Relaxed surfaces of N3Ti4Cd5 (P63/mmc)

Miller indices refer to the conventional cell with roughly a = 3.0 Å, c = 43.9 Å. A slab's termination, or an adsorbate's site, needn't be the most stable one. Unless it was free, the lattice is the bulk crystal's, which may come from another functional.

A (0001) slab (10 Cd, 6 N and 8 Ti atoms), relaxed in r2SCAN with the first 20 atoms held:
24
Lattice="3.0495 0 0 -1.5247 2.6409 0 0 0 55.8189" pbc="T T F"
Ti 0 0 12.241
N 0 1.761 13.309
Ti 1.525 0.88 14.522
N 0 0 15.752
Ti 0 1.761 16.982
N 1.525 0.88 18.195
Ti 0 0 19.263
Cd 0 1.761 21.654
Cd 0 0 24.154
Cd 0 1.761 26.658
Cd 0 0 29.161
Cd 0 1.761 31.662
Ti 0 0 34.052
N 1.525 0.88 35.121
Ti 0 1.761 36.333
N 0 0 37.563
Ti 1.525 0.88 38.794
N 0 1.761 40.006
Ti 0 0 41.075
Cd 1.525 0.88 43.465
Cd 0 0 7.154
Cd 1.525 0.88 9.834
Cd 0 0 46.079
Cd 1.525 0.88 48.827

A (10-12) slab (40 Cd, 24 N and 32 Ti atoms), relaxed in r2SCAN with the first 35 atoms held:
96
Lattice="3.0495 0 0 0 43.9409 0 0 0 25.1872" pbc="T T F"
Ti 1.525 2.534 10.816
Ti 0 24.504 10.816
Cd 1.525 31.95 10.831
N 0 40.458 10.974
Ti 1.525 19.691 11.12
Ti 0 0.163 11.416
Cd 1.525 7.389 11.404
Cd 0 29.359 11.404
Cd 1.525 36.918 11.432
N 1.525 23.337 11.561
N 0 18.381 11.848
Cd 0 4.801 11.977
Cd 1.525 12.359 12.006
Cd 0 34.33 12.006
Ti 1.525 41.556 11.994
Ti 0 22.028 12.29
N 1.525 1.261 12.435
Cd 0 9.768 12.579
Ti 1.525 17.215 12.594
Ti 0 39.185 12.594
Cd 0 26.665 12.851
N 1.525 20.701 13.016
N 0 42.671 13.016
Cd 0 14.736 13.18
Ti 0 2.216 13.438
Ti 1.525 24.187 13.438
Cd 0 31.633 13.453
N 1.525 40.14 13.596
Ti 0 19.374 13.742
Cd 0 7.071 14.026
Cd 1.525 29.042 14.026
Ti 1.525 43.787 14.037
Cd 0 36.601 14.054
N 0 23.02 14.183
N 1.525 18.064 14.47
Cd 0 27.102 7.424
Ti 0 39.736 7.64
Cd 0 15.277 7.709
N 1.525 21.106 8.028
Cd 1.525 29.583 8.122
N 0 43.354 8.05
Cd 0 32.121 8.186
Ti 1.525 24.783 8.344
Ti 0 2.857 8.408
N 1.525 40.726 8.35
Ti 0 20.143 8.605
Cd 0 37.098 8.729
Ti 1.525 0.262 8.781
Cd 0 7.742 8.786
N 0 23.657 8.903
Cd 1.525 34.592 8.856
Cd 1.525 5.217 9.124
Cd 0 12.695 9.199
N 1.525 18.622 9.272
Ti 0 41.845 9.348
Cd 1.525 10.187 9.423
Ti 1.525 22.338 9.605
N 0 1.567 9.838
Ti 0 17.558 9.944
Ti 1.525 39.404 10.002
Cd 1.525 27.042 10.204
N 0 21.012 10.398
N 1.525 42.964 10.416
Cd 1.525 15.057 10.494
Cd 1.525 4.531 14.528
Ti 0 41.263 14.519
Cd 1.525 33.91 14.647
Cd 0 12.008 14.854
Ti 1.525 21.699 14.854
N 0 0.984 15.072
Cd 1.525 9.394 15.219
Ti 0 16.834 15.223
Ti 1.525 38.875 15.241
N 0 20.385 15.597
N 1.525 42.364 15.592
Cd 1.525 26.317 15.662
Cd 1.525 14.333 15.982
Ti 0 23.839 16.043
Ti 1.525 1.922 16.112
N 0 39.848 16.209
Ti 1.525 19.023 16.289
Cd 0 28.685 16.662
Cd 1.525 36.201 16.745
Ti 0 43.587 16.713
N 1.525 22.707 16.831
Ti 1.525 40.992 16.929
N 0 17.824 17.134
Cd 0 4.263 17.175
Cd 1.525 31.143 17.201
Cd 1.525 6.805 17.312
Ti 0 21.421 17.258
Cd 0 33.661 17.314
N 1.525 0.6 17.413
Ti 1.525 16.664 17.607
Cd 1.525 11.854 17.686
Cd 0 9.307 17.894

A (10-10) slab (40 Cd, 24 N and 32 Ti atoms), relaxed in r2SCAN with the first 34 atoms held:
96
Lattice="3.0495 0 0 0 43.6223 0 0 0 24.3834" pbc="T T F"
N 0 0 10.871
Ti 0 3.511 10.871
Cd 0 8.402 10.871
Cd 0 13.409 10.871
Ti 0 18.3 10.871
N 0 21.811 10.871
Ti 0 25.322 10.871
Cd 0 30.213 10.871
Cd 0 35.22 10.871
Ti 0 40.111 10.871
Ti 1.525 1.23 11.752
Cd 1.525 5.902 11.752
Cd 1.525 10.906 11.752
Cd 1.525 15.91 11.752
Ti 1.525 20.581 11.752
N 1.525 24.254 11.752
N 1.525 41.18 11.752
N 0 2.443 12.632
N 0 19.368 12.632
Ti 0 23.041 12.632
Cd 0 27.713 12.632
Cd 0 32.717 12.632
Cd 0 37.721 12.632
Ti 0 42.392 12.632
N 1.525 0 13.512
Ti 1.525 3.511 13.512
Cd 1.525 8.402 13.512
Cd 1.525 13.409 13.512
Ti 1.525 18.3 13.512
N 1.525 21.811 13.512
Ti 1.525 25.322 13.512
Cd 1.525 30.213 13.512
Cd 1.525 35.22 13.512
Ti 1.525 40.111 13.512
Cd 0 27.614 7.26
Cd 0 32.717 7.347
Cd 0 37.82 7.26
N 0 2.587 7.61
N 0 19.224 7.61
Ti 0 22.982 7.588
Ti 0 42.452 7.588
Cd 1.525 30.167 7.718
Cd 1.525 35.267 7.718
Cd 0 10.906 8.027
Ti 1.525 3.475 8.235
Cd 1.525 8.401 8.216
Cd 1.525 13.411 8.216
Ti 1.525 18.336 8.235
Ti 1.525 25.29 8.229
Ti 1.525 40.143 8.229
N 1.525 21.858 8.252
N 1.525 43.575 8.252
Cd 0 5.938 8.929
Cd 0 15.873 8.929
Ti 0 1.206 9.062
Ti 0 20.605 9.062
N 0 24.265 9.133
N 0 41.168 9.133
N 1.525 2.441 9.989
N 1.525 19.37 9.989
Ti 1.525 23.057 10.038
Cd 1.525 27.728 9.982
Cd 1.525 32.717 9.985
Cd 1.525 37.705 9.982
Ti 1.525 42.376 10.038
Ti 0 1.246 14.345
Ti 0 20.565 14.345
Cd 0 5.917 14.401
Cd 0 10.906 14.399
Cd 0 15.894 14.401
N 0 24.253 14.395
N 0 41.181 14.395
N 1.525 2.454 15.25
N 1.525 19.357 15.25
Ti 1.525 23.017 15.321
Ti 1.525 42.416 15.321
Cd 1.525 27.75 15.454
Cd 1.525 37.684 15.454
N 0 0.047 16.132
N 0 21.764 16.132
Ti 0 25.286 16.148
Ti 0 40.147 16.148
Ti 0 3.479 16.154
Ti 0 18.332 16.154
Cd 0 30.212 16.168
Cd 0 35.222 16.168
Cd 1.525 32.717 16.356
Cd 0 8.355 16.665
Cd 0 13.456 16.665
Ti 1.525 1.171 16.795
Ti 1.525 20.641 16.795
N 1.525 24.398 16.773
N 1.525 41.035 16.773
Cd 1.525 10.906 17.037
Cd 1.525 5.802 17.123
Cd 1.525 16.009 17.123

A (10-11) slab (40 Cd, 24 N and 32 Ti atoms), relaxed in r2SCAN with the first 33 atoms held:
96
Lattice="3.0495 0 0 1.5247 43.7022 0 0 0 25.1617" pbc="T T F"
Ti 3.049 20.331 10.79
Cd 1.525 34.996 10.796
N 3.049 23.997 11.012
Ti 1.525 39.878 11.092
N 1.525 43.383 11.304
Ti 3.049 3.186 11.516
N 1.525 19.067 11.596
Cd 3.049 8.068 11.812
Ti 1.525 22.733 11.818
N 3.049 40.892 12.035
Cd 3.049 13.065 12.114
Cd 1.525 27.396 12.1
Ti 1.525 0.856 12.257
Ti 3.049 17.947 12.41
Cd 1.525 32.391 12.403
Cd 1.525 5.518 12.54
N 3.049 21.452 12.622
Cd 1.525 37.386 12.705
Cd 1.525 10.513 12.842
Ti 3.049 24.957 12.834
Ti 1.525 42.049 12.987
Cd 1.525 15.508 13.144
Cd 3.049 29.839 13.13
N 3.049 2.013 13.209
Ti 1.525 20.171 13.427
Cd 3.049 34.837 13.433
N 1.525 23.837 13.649
Ti 3.049 39.719 13.728
N 3.049 43.223 13.94
Ti 1.525 3.026 14.152
N 3.049 18.907 14.232
Cd 1.525 7.908 14.448
Ti 3.049 22.574 14.454
Cd 1.524 10.821 7.166
Cd 1.525 37.8 7.318
Cd 3.05 30.208 7.396
Cd 1.525 15.743 7.58
N 3.05 21.577 7.635
Ti 3.049 25.299 7.842
Cd 3.048 35.229 7.872
Ti 1.524 42.406 7.955
N 3.05 2.455 8.206
Ti 1.525 20.641 8.261
N 1.525 24.186 8.358
Ti 3.049 40.057 8.463
N 3.05 43.488 8.684
Ti 1.525 3.308 8.881
Cd 1.524 8.217 8.971
N 3.05 19.161 9.006
Ti 3.05 22.909 9.128
Cd 1.525 13.183 9.232
Cd 3.051 27.697 9.367
Cd 3.053 32.659 9.367
N 1.525 41.035 9.421
Ti 3.05 0.992 9.57
Cd 3.049 5.734 9.699
Ti 1.525 18.135 9.747
Cd 3.049 10.665 10.045
N 1.525 21.619 9.996
Cd 3.049 37.544 10.077
Ti 1.525 25.184 10.239
Cd 1.527 30.137 10.296
Cd 3.05 15.645 10.403
Ti 3.049 42.186 10.396
N 1.525 2.168 10.571
N 1.525 40.736 14.674
Ti 3.05 0.719 14.848
Cd 3.05 27.249 14.829
Cd 1.523 12.791 14.952
Ti 1.525 17.716 15.061
Cd 3.05 5.36 15.167
N 1.525 21.288 15.233
Cd 3.053 32.214 15.201
Ti 1.525 24.771 15.493
Cd 3.05 37.163 15.551
Ti 3.049 41.912 15.675
N 1.525 1.869 15.823
Cd 3.046 10.257 15.857
Cd 3.048 15.232 15.914
Ti 3.049 19.968 16
Cd 1.527 29.693 16.03
N 3.05 23.664 16.332
Cd 1.528 34.667 16.254
Ti 1.525 39.594 16.362
N 1.525 43.118 16.56
Ti 3.049 2.848 16.782
Ti 1.525 22.426 16.838
N 1.525 18.814 16.909
N 3.05 40.447 17.037
Ti 1.525 0.499 17.289
Cd 3.051 7.686 17.368
Ti 3.05 17.673 17.429
Cd 1.525 27.094 17.631
Cd 3.049 12.696 17.847
Cd 1.525 5.109 17.921
Cd 1.526 32.053 18.082

A (10-12) slab (40 Cd, 24 N and 32 Ti atoms), relaxed in r2SCAN with the first 37 atoms held:
96
Lattice="3.0495 0 0 0 43.9409 0 0 0 24.9032" pbc="T T F"
Cd 1.525 26.983 10.533
N 0 21.018 10.698
N 1.525 42.989 10.698
Cd 1.525 15.053 10.862
Ti 1.525 2.534 11.12
Ti 0 24.504 11.12
Cd 1.525 31.95 11.135
N 0 40.458 11.278
Ti 1.525 19.691 11.424
Ti 0 0.163 11.72
Cd 1.525 7.389 11.708
Cd 0 29.359 11.708
Cd 1.525 36.918 11.736
N 1.525 23.337 11.865
N 0 18.381 12.152
Cd 0 4.801 12.281
Cd 1.525 12.359 12.31
Cd 0 34.33 12.31
Ti 1.525 41.556 12.298
Ti 0 22.028 12.594
N 1.525 1.261 12.739
Cd 0 9.768 12.883
Ti 1.525 17.215 12.898
Ti 0 39.185 12.898
Cd 0 26.665 13.155
N 1.525 20.701 13.32
N 0 42.671 13.32
Cd 0 14.736 13.484
Ti 0 2.216 13.742
Ti 1.525 24.187 13.742
Cd 0 31.633 13.757
N 1.525 40.14 13.9
Ti 0 19.374 14.046
Cd 0 7.071 14.33
Cd 1.525 29.042 14.33
Ti 1.525 43.787 14.341
Cd 0 36.601 14.358
Cd 0 10.458 7.207
Ti 0 22.552 7.574
N 1.525 2.024 7.791
Ti 1.525 17.728 7.845
Cd 0 27.177 7.795
Ti 0 39.788 7.941
Cd 0 15.263 8.07
N 1.525 21.308 8.083
N 0 43.316 8.328
Ti 0 2.815 8.515
Ti 1.525 24.762 8.478
Cd 0 32.181 8.496
Cd 1.525 29.634 8.568
N 1.525 40.746 8.67
Ti 1.525 0.35 8.901
Cd 0 7.729 8.908
Ti 0 20.081 8.883
Cd 0 37.144 9.018
Cd 1.525 34.643 9.178
N 0 23.661 9.266
Cd 0 12.69 9.438
Cd 1.525 5.194 9.491
N 1.525 18.723 9.555
Ti 0 41.911 9.668
Ti 1.525 22.361 10.011
N 0 1.613 10.144
Cd 1.525 10.129 10.071
Ti 0 17.529 10.284
Ti 1.525 39.422 10.312
N 0 23.007 14.485
N 1.525 18.033 14.793
Cd 1.525 4.486 14.897
Ti 0 41.267 14.87
Cd 1.525 33.911 14.962
Cd 0 11.938 15.115
Ti 1.525 21.67 15.281
N 0 0.955 15.353
Ti 0 16.873 15.636
Ti 1.525 38.888 15.552
Cd 1.525 9.32 15.82
N 0 20.382 15.867
N 1.525 42.376 15.919
Cd 1.525 26.369 15.952
Cd 1.525 14.368 16.248
Ti 1.525 1.898 16.334
Ti 0 23.841 16.347
Ti 1.525 19.037 16.538
N 0 39.844 16.542
Ti 0 43.451 16.81
N 1.525 22.897 16.866
Cd 0 28.733 16.972
N 0 17.945 17.131
Cd 1.525 36.23 17.063
Cd 1.525 6.679 17.243
Ti 1.525 40.949 17.307
Cd 1.525 31.184 17.521
Cd 0 4.063 17.647
Cd 0 33.698 17.636
Cd 1.525 11.581 17.938
